Relaxed crystal structures

Bi2SnTe5 (P4/mmm), relaxed in r2SCAN+rVV10:
{"group": "P4/mmm", "cell": {"a": 4.394, "c": 13.016}, "sites": [["Bi", "2g", 0, 0, 0.2851], ["Sn", "1c", 0.5, 0.5, 0], ["Te", "1a", 0, 0, 0], ["Te", "2e", 0, 0.5, 0.5], ["Te", "2h", 0.5, 0.5, 0.2321]]}

Bi2SnTe5 (R-3m), relaxed in r2SCAN+rVV10:
{"group": "R-3m", "cell": {"a": 4.283, "c": 50.87}, "sites": [["Sn", "3a", 0, 0, 0], ["Te", "3b", 0, 0, 0.5], ["Bi", "6c", 0, 0, 0.1254], ["Te", "6c", 0, 0, 0.2427], ["Te", "6c", 0, 0, 0.3668]]}

Bi2SnTe5 (P-3m1), relaxed in r2SCAN+rVV10:
{"group": "P-3m1", "cell": {"a": 4.396, "c": 48.742}, "sites": [["Te", "1a", 0, 0, 0], ["Te", "2d", "1/3", "2/3", 0.0355], ["Te", "2d", "2/3", "1/3", 0.093], ["Bi", "2c", 0, 0, 0.1281], ["Te", "2d", "1/3", "2/3", 0.1705], ["Sn", "2d", "2/3", "1/3", 0.2085], ["Te", "2c", 0, 0, 0.2466], ["Bi", "2d", "1/3", "2/3", 0.2888], ["Te", "2d", "2/3", "1/3", 0.3238], ["Te", "2c", 0, 0, 0.3847], ["Bi", "2d", "1/3", "2/3", 0.4197], ["Te", "2d", "2/3", "1/3", 0.4619], ["Sn", "1b", 0, 0, 0.5]]}

Bi2SnTe5 (Pm), relaxed in r2SCAN+rVV10:
{"group": "Pm", "cell": {"a": 7.605, "b": 4.399, "c": 24.29, "beta": 89.87}, "sites": [["Te", "1a", 0.005, 0, 0], ["Te", "1b", 0.4931, 0.5, -0.0007], ["Te", "1a", 0.3203, 0, 0.0661], ["Sn", "1b", 0.8319, 0.5, 0.071], ["Te", "1a", 0.6634, 0, 0.1506], ["Te", "1b", 0.1686, 0.5, 0.1486], ["Bi", "1a", -0.0051, 0, 0.2343], ["Bi", "1b", 0.4988, 0.5, 0.2312], ["Te", "1a", 0.3312, 0, 0.3035], ["Te", "1b", 0.832, 0.5, 0.3045], ["Te", "1a", 0.6677, 0, 0.4231], ["Te", "1b", 0.1687, 0.5, 0.4234], ["Bi", "1a", 0.0006, 0, 0.4933], ["Bi", "1b", 0.5007, 0.5, 0.4934], ["Te", "1a", 0.3341, 0, 0.5788], ["Te", "1b", 0.8348, 0.5, 0.5789], ["Sn", "1a", 0.6659, 0, 0.6545], ["Sn", "1b", 0.1675, 0.5, 0.6549], ["Te", "1a", 0, 0, 0.7321], ["Te", "1b", 0.5012, 0.5, 0.731], ["Bi", "1a", 0.3314, 0, 0.8154], ["Bi", "1b", 0.8331, 0.5, 0.8165], ["Te", "1a", 0.6671, 0, 0.8887], ["Te", "1b", 0.1658, 0.5, 0.885]]}

Bi2SnTe5 (C2/m), relaxed in r2SCAN+rVV10:
{"group": "C2/m", "cell": {"a": 7.62, "b": 4.407, "c": 32.646, "beta": 92}, "sites": [["Te", "4i", 0.2491, 0, 0.0271], ["Te", "4i", 0.7722, 0, 0.1106], ["Bi", "4i", 1.1132, 0, 0.163], ["Te", "4i", 0.4571, 0, 0.226], ["Sn", "4i", 0.7993, 0, 0.2829], ["Te", "4i", 0.1417, 0, 0.3397], ["Bi", "4i", 0.4846, 0, 0.4027], ["Te", "4i", 0.8262, 0, 0.4549]]}

Bi2SnTe5 (C2), relaxed in r2SCAN+rVV10:
{"group": "C2", "cell": {"a": 7.64, "b": 4.414, "c": 144.879, "beta": 90.17}, "sites": [["Te", "2a", 0, 0.061, 0], ["Te", "4c", 0.3471, -0.04, 0.0131], ["Te", "4c", 0.6364, -0.0477, 0.0279], ["Te", "4c", -0.028, 0.0387, 0.0409], ["Te", "4c", 0.3213, -0.0624, 0.0535], ["Te", "4c", 0.6366, -0.1482, 0.0709], ["Bi", "4c", -0.0298, -0.1343, 0.0828], ["Te", "4c", 0.3077, -0.16, 0.0971], ["Sn", "4c", 0.6397, -0.1498, 0.1098], ["Te", "4c", -0.0241, -0.1636, 0.1226], ["Bi", "4c", 0.3088, -0.1563, 0.1368], ["Te", "4c", 0.644, -0.1624, 0.1485], ["Te", "4c", -0.0204, -0.168, 0.1687], ["Bi", "4c", 0.3136, -0.1675, 0.1804], ["Te", "4c", 0.648, -0.1683, 0.1946], ["Sn", "4c", -0.018, -0.168, 0.2074], ["Te", "4c", 0.3162, -0.1684, 0.2201], ["Bi", "4c", 0.6504, -0.1682, 0.2343], ["Te", "4c", -0.0155, -0.1683, 0.246], ["Te", "4c", 0.3192, -0.1684, 0.2663], ["Bi", "4c", 0.6533, -0.1685, 0.278], ["Te", "4c", -0.0125, -0.1684, 0.2921], ["Sn", "4c", 0.3216, -0.1685, 0.3049], ["Te", "4c", 0.6557, -0.1684, 0.3177], ["Bi", "4c", -0.01, -0.1685, 0.3318], ["Te", "4c", 0.324, -0.1685, 0.3436], ["Te", "4c", 0.6585, -0.1686, 0.3638], ["Bi", "4c", -0.0074, -0.1686, 0.3755], ["Te", "4c", 0.3268, -0.1686, 0.3897], ["Sn", "4c", 0.6609, -0.1686, 0.4025], ["Te", "4c", -0.005, -0.1686, 0.4152], ["Bi", "4c", 0.3292, -0.1686, 0.4294], ["Te", "4c", 0.6632, -0.1686, 0.4411], ["Te", "4c", -0.0024, -0.1687, 0.4614], ["Bi", "4c", 0.3317, -0.1686, 0.4731], ["Te", "4c", 0.6659, -0.1687, 0.4872], ["Sn", "2b", 0, -0.1686, 0.5]]}

Bi2SnTe5 (C2), relaxed in r2SCAN+rVV10:
{"group": "C2", "cell": {"a": 7.65, "b": 4.418, "c": 161.205, "beta": 91.57}, "sites": [["Te", "2a", 0, 0.0915, 0], ["Te", "4c", 0.3692, -0.0087, 0.0123], ["Te", "4c", 0.6427, -0.0109, 0.0248], ["Te", "4c", 0.0073, 0.0897, 0.0371], ["Te", "4c", 0.3625, -0.0145, 0.0491], ["Te", "4c", 0.6203, -0.1031, 0.0625], ["Sn", "4c", -0.0347, -0.0924, 0.0733], ["Te", "4c", 0.2743, -0.1103, 0.0852], ["Bi", "4c", 0.6264, -0.1032, 0.0979], ["Te", "4c", -0.045, -0.1095, 0.1085], ["Te", "4c", 0.2851, -0.1168, 0.1265], ["Bi", "4c", 0.6253, -0.1166, 0.137], ["Te", "4c", -0.0355, -0.117, 0.1498], ["Sn", "4c", 0.305, -0.1169, 0.1612], ["Te", "4c", 0.6441, -0.1171, 0.1727], ["Bi", "4c", -0.0147, -0.117, 0.1854], ["Te", "4c", 0.3243, -0.1171, 0.1959], ["Te", "4c", 0.6678, -0.1171, 0.2141], ["Bi", "4c", 0.0073, -0.1171, 0.2246], ["Te", "4c", 0.348, -0.1171, 0.2373], ["Sn", "4c", 0.688, -0.1171, 0.2488], ["Te", "4c", 0.0279, -0.1171, 0.2603], ["Bi", "4c", 0.3686, -0.1171, 0.273], ["Te", "4c", 0.7081, -0.1171, 0.2835], ["Te", "4c", 0.0519, -0.1171, 0.3017], ["Bi", "4c", 0.3913, -0.1171, 0.3122], ["Te", "4c", 0.732, -0.117, 0.3249], ["Sn", "4c", 0.072, -0.117, 0.3364], ["Te", "4c", 0.412, -0.117, 0.3478], ["Bi", "4c", 0.7527, -0.117, 0.3605], ["Te", "4c", 0.0921, -0.117, 0.3711], ["Te", "4c", 0.4359, -0.117, 0.3892], ["Bi", "4c", 0.7753, -0.117, 0.3997], ["Te", "4c", 0.116, -0.117, 0.4125], ["Sn", "4c", 0.456, -0.117, 0.4239], ["Te", "4c", 0.796, -0.117, 0.4354], ["Bi", "4c", 0.1367, -0.117, 0.4481], ["Te", "4c", 0.4761, -0.117, 0.4586], ["Te", "4c", 0.8199, -0.117, 0.4768], ["Bi", "4c", 0.1594, -0.117, 0.4874], ["Te", "2b", 0, 0.383, 0.5]]}

Bi2SnTe5 (P1), relaxed in r2SCAN+rVV10:
{"group": "P1", "cell": {"a": 11.616, "b": 4.41, "c": 33.347, "alpha": 89.81, "beta": 84, "gamma": 100.48}, "sites": [["Te", "1a", 0.0198, 0.278, 0], ["Te", "1a", 0.2166, 0.7043, 0.0176], ["Te", "1a", 0.3801, 0.5618, 0.9566], ["Te", "1a", 0.5229, 0.2031, -0.0073], ["Te", "1a", 0.6835, 0.6821, 0.0247], ["Te", "1a", 0.8647, 0.5955, 0.9666], ["Te", "1a", 0.0935, -0.0893, 0.11], ["Te", "1a", 0.4304, 0.5755, 0.1074], ["Te", "1a", 0.7679, 0.2341, 0.1089], ["Bi", "1a", 0.1927, 0.4622, 0.1604], ["Bi", "1a", 0.5267, 0.1202, 0.1584], ["Bi", "1a", 0.8558, 0.7843, 0.1613], ["Te", "1a", 0.2853, -0.0062, 0.2218], ["Te", "1a", 0.6153, 0.6588, 0.2221], ["Te", "1a", 0.952, 0.322, 0.2228], ["Sn", "1a", 0.0444, -0.1295, 0.2781], ["Sn", "1a", 0.377, 0.5401, 0.2782], ["Sn", "1a", 0.7103, 0.2035, 0.2778], ["Te", "1a", 0.1383, 0.4112, 0.3343], ["Te", "1a", 0.471, 0.079, 0.334], ["Te", "1a", 0.8046, 0.7455, 0.3339], ["Bi", "1a", 0.2288, -0.0447, 0.396], ["Bi", "1a", 0.5623, 0.6233, 0.3959], ["Bi", "1a", 0.8957, 0.2885, 0.3958], ["Te", "1a", -0.0094, -0.1677, 0.4473], ["Te", "1a", 0.3245, 0.4995, 0.4474], ["Te", "1a", 0.6577, 0.1667, 0.4472], ["Te", "1a", 0.0752, 0.3688, 0.5365], ["Te", "1a", 0.408, 0.0351, 0.5366], ["Te", "1a", 0.7411, 0.7021, 0.5364], ["Bi", "1a", 0.1698, -0.0867, 0.588], ["Bi", "1a", 0.5035, 0.5801, 0.5878], ["Bi", "1a", 0.8369, 0.2479, 0.5876], ["Te", "1a", -0.0728, -0.2112, 0.6495], ["Te", "1a", 0.2612, 0.4564, 0.6502], ["Te", "1a", 0.5947, 0.1227, 0.65], ["Sn", "1a", 0.0213, 0.3342, 0.7054], ["Sn", "1a", 0.3558, -0.0006, 0.7061], ["Sn", "1a", 0.6881, 0.6643, 0.7057], ["Te", "1a", 0.1137, -0.1235, 0.7609], ["Te", "1a", 0.4504, 0.5461, 0.7622], ["Te", "1a", 0.78, 0.2083, 0.7622], ["Bi", "1a", -0.1266, -0.255, 0.8232], ["Bi", "1a", 0.2075, 0.4239, 0.8225], ["Bi", "1a", 0.54, 0.0845, 0.8255], ["Te", "1a", -0.0288, 0.2935, 0.8739], ["Te", "1a", 0.2964, -0.0351, 0.8748], ["Te", "1a", 0.6366, 0.6334, 0.8767]]}

Bi2SnTe5 (C2/m), relaxed in r2SCAN+rVV10:
{"group": "C2/m", "cell": {"a": 7.556, "b": 4.362, "c": 65.842, "beta": 90.15}, "sites": [["Bi", "4i", 0.0012, 0, 0.049], ["Bi", "4i", 0.3396, 0, 0.2717], ["Bi", "4i", 0.3285, 0, 0.7907], ["Bi", "4i", 0.3307, 0, 0.8886], ["Sn", "4i", 0.0119, 0, 0.4246], ["Sn", "4i", 0.343, 0, 0.3672], ["Te", "4i", -0.0069, 0, 0.6568], ["Te", "4i", -0.0055, 0, 0.7596], ["Te", "4i", -0.0032, 0, 0.8624], ["Te", "4i", 0.2506, 0, 0.5144], ["Te", "4i", 0.3375, 0, 0.183], ["Te", "4i", 0.3352, 0, 0.0802], ["Te", "4i", 0.3328, 0, 0.9773], ["Te", "4i", 0.329, 0, 0.6025], ["Te", "4i", 0.3265, 0, 0.7021], ["Te", "4i", 0.3396, 0, 0.4501]]}

Bi4Sn2Te9 (P-3m1), no spin, relaxed in r2SCAN+rVV10:
{"group": "P-3m1", "cell": {"a": 4.348, "c": 31.146}, "sites": [["Te", "1a", 0, 0, 0], ["Sn", "2d", "1/3", "2/3", 0.0604], ["Te", "2d", "2/3", "1/3", 0.112], ["Te", "2c", 0, 0, 0.208], ["Bi", "2d", "1/3", "2/3", 0.2637], ["Te", "2d", "2/3", "1/3", 0.33], ["Bi", "2c", 0, 0, 0.3961], ["Te", "2d", "1/3", "2/3", 0.4518]]}
